Relaxed point defects in Zr2TaC3 (I4/mmm)

Each is one defect in a periodic cell, named by the atoms that it adds and removes. Nearby atoms may have rearranged, and its site needn't be the most stable one. Unless it was free, the lattice is the bulk crystal's, which may come from another functional.

O in place of one C atom (C26OTa9Zr18), relaxed in r2SCAN:
54
Lattice="-4.9064 -4.9064 -6.9181 -4.9064 4.9064 -6.9181 4.9064 4.9064 -6.9181" pbc="T T T"
O -4.902 4.909 -18.473
Zr -8.164 1.647 -16.143
Zr -4.902 1.636 -16.117
Zr -1.64 1.647 -16.143
C -6.53 3.28 -16.078
C -3.273 3.28 -16.078
Zr -1.629 4.909 -16.117
C -3.273 6.538 -16.078
Zr -1.64 8.171 -16.143
Zr -4.902 4.909 -16.044
Ta -6.557 0.003 -13.838
Ta -3.246 0.003 -13.838
C -8.188 1.622 -13.833
C -4.902 1.641 -13.831
C -1.615 1.622 -13.833
Ta -6.534 3.277 -13.824
Ta -3.27 3.277 -13.824
C -4.902 4.909 -13.833
C -1.634 4.909 -13.832
Ta -3.27 6.541 -13.824
C -1.615 8.196 -13.833
C -6.555 0.003 -11.599
C -3.249 0.003 -11.599
C -6.556 3.255 -11.598
C -3.247 3.255 -11.598
C 0.005 3.256 -11.599
Zr -4.902 4.909 -11.551
C -3.247 6.563 -11.598
C 0.005 6.562 -11.599
Zr -4.902 1.635 -11.547
Zr -8.147 1.663 -11.535
Zr -1.656 1.664 -11.535
Zr -1.628 4.909 -11.547
Zr -1.656 8.154 -11.535
Zr -3.268 0.003 -9.199
C -1.624 1.631 -9.16
Zr -3.257 3.264 -9.225
Zr 0.005 3.275 -9.199
C -4.902 -1.633 -9.15
C -4.902 1.638 -9.15
C -4.902 4.909 -9.131
C -1.631 4.909 -9.15
C 1.64 4.909 -9.15
Ta -4.902 4.909 -7.077
Ta -4.902 -1.653 -6.92
C -3.263 0.003 -6.913
Ta -1.627 1.635 -6.906
Ta -4.902 1.658 -6.92
C -3.282 3.289 -6.915
C 0.005 3.27 -6.913
C -1.65 1.657 -4.68
Zr -3.269 0.003 -4.629
Zr -3.241 3.248 -4.617
Zr 0.005 3.276 -4.629

S in place of one C atom (C26STa9Zr18), relaxed in r2SCAN:
54
Lattice="-4.9064 -4.9064 -6.9181 -4.9064 4.9064 -6.9181 4.9064 4.9064 -6.9181" pbc="T T T"
C -4.902 4.909 -18.516
Zr -4.902 4.909 -16.287
Zr -8.177 1.634 -16.123
Zr -4.902 1.639 -16.13
Zr -1.627 1.634 -16.124
C -6.541 3.27 -16.063
C -3.263 3.27 -16.063
Zr -1.631 4.909 -16.129
C -3.263 6.548 -16.063
Zr -1.627 8.184 -16.123
Ta -9.809 0.002 -13.835
Ta -6.5 0.002 -13.835
Ta -3.303 0.004 -13.835
C -8.188 1.622 -13.835
C -4.902 1.637 -13.835
C -1.614 1.622 -13.835
Ta -6.692 3.119 -13.835
Ta -3.111 3.118 -13.835
S -4.901 4.909 -13.835
C -1.63 4.909 -13.835
Ta -3.111 6.7 -13.835
C -1.615 8.196 -13.835
C -6.535 0.003 -11.597
C -3.268 0.003 -11.597
C -6.541 3.27 -11.606
C -3.263 3.27 -11.606
C 0.005 3.275 -11.597
C -3.263 6.548 -11.606
C 0.005 6.543 -11.597
Zr -8.177 1.634 -11.546
Zr -4.902 1.639 -11.54
Zr -1.627 1.634 -11.546
Zr -1.631 4.909 -11.54
Zr -1.627 8.184 -11.546
Zr -4.902 4.909 -11.383
C -4.902 -1.631 -9.154
Zr -3.266 0.002 -9.212
C -4.902 1.636 -9.154
Zr -3.27 3.277 -9.205
Zr 0.005 3.273 -9.211
C -4.902 4.909 -9.153
C -1.629 4.909 -9.154
C 1.638 4.909 -9.154
C -1.634 1.641 -9.145
Ta -4.903 -1.596 -6.916
C -3.267 0.002 -6.916
Ta -4.9 1.6 -6.916
Ta -1.786 1.793 -6.917
C -3.282 3.29 -6.916
C 0.004 3.275 -6.917
C -1.634 1.641 -4.688
Zr -3.266 0.002 -4.621
Zr -3.27 3.277 -4.627
Zr 0.005 3.273 -4.622

Si in place of one C atom (C26SiTa9Zr18), relaxed in r2SCAN:
54
Lattice="-4.9064 -4.9064 -6.9181 -4.9064 4.9064 -6.9181 4.9064 4.9064 -6.9181" pbc="T T T"
C -4.901 4.909 -18.533
Zr -4.902 4.909 -16.276
Zr -8.169 1.642 -16.129
Zr -4.902 1.636 -16.128
Zr -1.635 1.642 -16.13
C -6.547 3.264 -16.081
C -3.257 3.264 -16.081
Zr -1.629 4.909 -16.127
C -3.257 6.554 -16.081
Zr -1.635 8.176 -16.129
Ta -9.809 0.002 -13.835
Ta -6.514 0.002 -13.835
Ta -3.286 0.002 -13.835
C -8.193 1.619 -13.835
C -4.902 1.611 -13.835
C -1.61 1.618 -13.835
Ta -6.653 3.157 -13.835
Ta -3.15 3.157 -13.835
Si -4.902 4.909 -13.835
C -1.604 4.909 -13.835
C -1.609 8.2 -13.835
C -6.532 0.003 -11.597
C -3.271 0.003 -11.597
C -6.547 3.264 -11.588
C -3.257 3.264 -11.588
C 0.005 3.279 -11.597
C 0.005 6.539 -11.597
C -3.257 6.554 -11.588
Zr -8.169 1.642 -11.54
Zr -4.902 1.636 -11.541
Zr -1.635 1.642 -11.54
Zr -1.629 4.909 -11.542
Zr -1.635 8.176 -11.54
Zr -4.902 4.909 -11.394
C -4.902 -1.628 -9.154
Zr -3.268 0.003 -9.209
C -4.902 1.633 -9.154
C -1.641 1.648 -9.163
Zr -3.262 3.27 -9.211
Zr 0.005 3.276 -9.21
C -1.626 4.909 -9.154
C 1.635 4.909 -9.154
C -4.901 4.909 -9.136
Ta -4.902 -1.612 -6.917
C -3.294 0.002 -6.917
Ta -4.903 1.618 -6.917
Ta -1.747 1.755 -6.916
Ta 1.755 1.755 -6.916
C -3.287 3.293 -6.917
C 0.004 3.3 -6.916
C -1.641 1.648 -4.67
Zr -3.268 0.003 -4.624
Zr -3.262 3.27 -4.622
Zr 0.005 3.276 -4.623

Cl in place of one C atom (C26ClTa9Zr18), relaxed in r2SCAN:
54
Lattice="-4.9064 -4.9064 -6.9181 -4.9064 4.9064 -6.9181 4.9064 4.9064 -6.9181" pbc="T T T"
Zr -4.906 1.639 -16.129
Zr -1.631 1.631 -16.129
C -3.271 3.271 -16.055
Zr -1.639 4.906 -16.129
C -1.612 1.612 -13.836
C -4.906 1.653 -13.836
Ta -3.073 3.073 -13.836
C -1.653 4.906 -13.836
C -6.539 0 -11.599
C -3.274 0 -11.599
C 0 0 -11.594
C -3.271 3.271 -11.617
C 0 3.274 -11.599
C 0 6.539 -11.599
Zr -4.906 1.639 -11.544
Zr -1.631 1.631 -11.543
Zr -1.639 4.906 -11.544
Zr 0 0 -9.413
Zr -3.276 -3.276 -9.211
C -4.906 -1.632 -9.156
Zr -3.267 0 -9.21
C -4.906 1.632 -9.156
Zr -3.276 3.276 -9.211
Zr 0 3.267 -9.21
Zr 3.276 3.276 -9.211
C -1.632 4.906 -9.156
C 1.632 4.906 -9.156
C -1.635 -1.635 -9.137
C -1.635 1.635 -9.137
C 1.635 1.635 -9.137
C -3.294 -3.294 -6.918
Ta -1.833 -1.833 -6.918
Ta -4.906 -1.582 -6.918
C -3.254 0 -6.918
Cl 0 0 -6.918
Ta -4.906 1.582 -6.918
Ta -1.833 1.833 -6.918
Ta 1.833 1.833 -6.918
C -3.294 3.294 -6.918
C 0 3.254 -6.918
C 3.294 3.294 -6.918
Ta -1.582 4.906 -6.918
Ta 1.582 4.906 -6.918
C -1.635 -1.635 -4.699
C -1.635 1.635 -4.699
C 1.635 1.635 -4.699
Zr -3.276 -3.276 -4.625
Zr -3.267 0 -4.626
Zr -3.276 3.276 -4.625
Zr 0 3.267 -4.626
Zr 3.276 3.276 -4.625
Zr 0 0 -4.424
C 0 0 -2.243
Ta 0 0 0

N in place of one C atom (C26NTa9Zr18), relaxed in r2SCAN:
54
Lattice="-4.9064 -4.9064 -6.9181 -4.9064 4.9064 -6.9181 4.9064 4.9064 -6.9181" pbc="T T T"
Zr -4.906 1.634 -16.121
Zr -1.64 1.64 -16.134
C -3.274 3.274 -16.075
Zr -1.634 4.906 -16.121
C -4.906 1.638 -13.834
C -1.629 1.629 -13.836
Ta -3.272 3.272 -13.828
C -1.638 4.906 -13.834
C -6.554 0 -11.603
C -3.259 0 -11.603
N 0 0 -11.59
C -3.262 3.262 -11.602
C 0 3.259 -11.603
C 0 6.554 -11.603
Zr -4.906 1.636 -11.548
Zr -1.632 1.632 -11.545
Zr -1.636 4.906 -11.548
Zr -3.267 -3.267 -9.216
C -4.906 -1.636 -9.152
C -1.632 -1.632 -9.157
Zr -3.272 0 -9.203
Zr 0 0 -9.18
C -4.906 1.636 -9.152
C -1.632 1.632 -9.157
C 1.632 1.632 -9.157
Zr -3.267 3.267 -9.216
Zr 0 3.272 -9.203
Zr 3.267 3.267 -9.216
C -1.636 4.906 -9.152
C 1.636 4.906 -9.152
C -3.277 -3.277 -6.918
Ta -4.906 -1.64 -6.92
Ta -1.634 -1.634 -6.91
C -3.268 0 -6.916
C 0 0 -6.921
Ta -4.906 1.64 -6.92
Ta -1.634 1.634 -6.91
Ta 1.634 1.634 -6.91
C -3.277 3.277 -6.918
C 0 3.268 -6.916
C 3.277 3.277 -6.918
Ta -1.64 4.906 -6.92
Ta 1.64 4.906 -6.92
C -1.645 -1.645 -4.684
C -1.645 1.645 -4.684
C 1.645 1.645 -4.684
Zr -3.274 -3.274 -4.626
Zr -3.271 0 -4.63
Zr 0 0 -4.631
Zr -3.274 3.274 -4.626
Zr 0 3.271 -4.63
Zr 3.274 3.274 -4.626
C 0 0 -2.21
Ta 0 0 -0.065
